Relaxed structures: Fm-3m Co2FeGa(110) on Pm-3m ZrRh3(110)

1 cell of Co2FeGa(110) on 1 of ZrRh3(110), with [1-10] along [001]; the film is strained by −1.9% and −1.9% in the plane and +2.1% along its normal. The learned potential PET-MAD placed the film on the substrate, for up to three pairs of terminations. DFT then relaxed up to 6 Å on each side of the interface, with the rest of the substrate held and the rest of the film rigid, and the same atoms of each slab alone.

The interface (12 Co, 6 Fe, 6 Ga, 15 Rh and 5 Zr atoms), relaxed in r2SCAN+rVV10:
44
Lattice="3.9219 0 0 0 5.5464 0 0 0 38.4" pbc="T T F"
Rh 0.001 5.54 6.989
Zr 0.002 2.772 7.06
Rh 1.962 1.383 8.234
Rh 1.961 4.156 8.234
Rh 0 2.772 9.645
Zr 3.921 0.001 9.67
Rh 1.961 1.387 11.044
Rh 1.961 4.156 11.044
Rh 0 0 12.423
Zr 0 2.773 12.423
Rh 1.961 1.387 13.809
Rh 1.961 4.16 13.809
Zr 0 0 15.203
Rh 0 2.773 15.2
Rh 1.961 1.411 16.551
Rh 1.961 4.136 16.551
Rh 0 0.001 17.986
Zr 0 2.774 18.028
Rh 1.961 1.339 19.228
Rh 1.961 4.21 19.227
Co 0 1.486 21.037
Co 0 4.065 21.028
Ga 1.961 0.002 21.317
Fe 1.961 2.775 21.269
Fe 0 0.002 23.173
Co 1.961 1.391 23.247
Ga 0.001 2.776 23.191
Co 1.961 4.159 23.247
Co 0.001 1.39 25.216
Co 0.001 4.161 25.216
Ga 1.961 0.002 25.257
Fe 1.961 2.775 25.258
Fe 0.001 0.002 27.258
Co 1.961 1.389 27.258
Ga 0.001 2.775 27.258
Co 1.961 4.162 27.258
Ga 1.961 0.002 29.298
Co 0.001 1.389 29.298
Fe 1.961 2.775 29.298
Co 0.001 4.162 29.298
Fe 0.001 0.002 31.338
Co 1.961 1.389 31.338
Ga 0.001 2.775 31.338
Co 1.961 4.162 31.338

The strained slab of Fm-3m Co2FeGa(110) alone (12 Co, 6 Fe and 6 Ga atoms), relaxed in r2SCAN+rVV10:
24
Lattice="3.9219 0 0 0 5.5464 0 0 0 24" pbc="T T F"
Ga 1.962 0.005 6.818
Co 0.001 1.383 6.992
Fe 1.962 2.779 7.014
Co 0.001 4.175 6.992
Fe 0.001 0.005 8.983
Co 1.962 1.383 8.954
Ga 0.001 2.779 9.008
Co 1.962 4.175 8.954
Ga 1.962 0.005 10.997
Co 0.001 1.388 11.005
Fe 1.962 2.779 10.997
Co 0.001 4.169 11.004
Fe 0.001 0.005 13.02
Co 1.962 1.392 13.02
Ga 0.001 2.779 13.02
Co 1.962 4.165 13.02
Ga 1.962 0.005 15.06
Co 0.001 1.392 15.06
Fe 1.962 2.779 15.06
Co 0.001 4.165 15.06
Fe 0.001 0.005 17.1
Co 1.962 1.392 17.1
Ga 0.001 2.779 17.1
Co 1.962 4.165 17.1

The interface (12 Co, 6 Fe, 6 Ga, 15 Rh and 5 Zr atoms), relaxed in r2SCAN+rVV10:
44
Lattice="3.9219 0 0 0 5.5464 0 0 0 38.4" pbc="T T F"
Rh 1.961 1.417 6.901
Rh 1.963 4.128 6.899
Zr 3.922 0.002 8.121
Rh 0.001 2.775 8.158
Rh 1.962 1.377 9.534
Rh 1.961 4.171 9.535
Rh 0 0.001 10.915
Zr 3.921 2.776 10.911
Rh 1.961 1.387 12.288
Rh 1.961 4.16 12.288
Zr 0 0 13.674
Rh 0 2.773 13.674
Rh 1.961 1.388 15.056
Rh 1.961 4.158 15.056
Rh 0 0 16.419
Zr 0 2.774 16.401
Rh 1.961 1.419 17.856
Rh 1.961 4.128 17.857
Zr 0 0.001 19.055
Rh 0.001 2.773 19.225
Fe 1.962 2.773 21.168
Ga 1.961 0 21.29
Co 0.001 1.41 21.363
Co 0.001 4.137 21.363
Fe 0.001 0 23.336
Co 1.962 1.395 23.297
Co 1.962 4.151 23.297
Ga 0.001 2.773 23.37
Ga 1.962 0 25.333
Fe 1.962 2.773 25.343
Co 0.001 1.384 25.356
Co 0.001 4.163 25.356
Fe 0.001 0 27.367
Co 1.962 1.387 27.367
Ga 0.001 2.773 27.367
Co 1.962 4.16 27.367
Ga 1.962 0 29.407
Co 0.001 1.387 29.407
Fe 1.962 2.773 29.407
Co 0.001 4.16 29.407
Fe 0.001 0 31.447
Co 1.962 1.387 31.447
Ga 0.001 2.773 31.447
Co 1.962 4.16 31.447
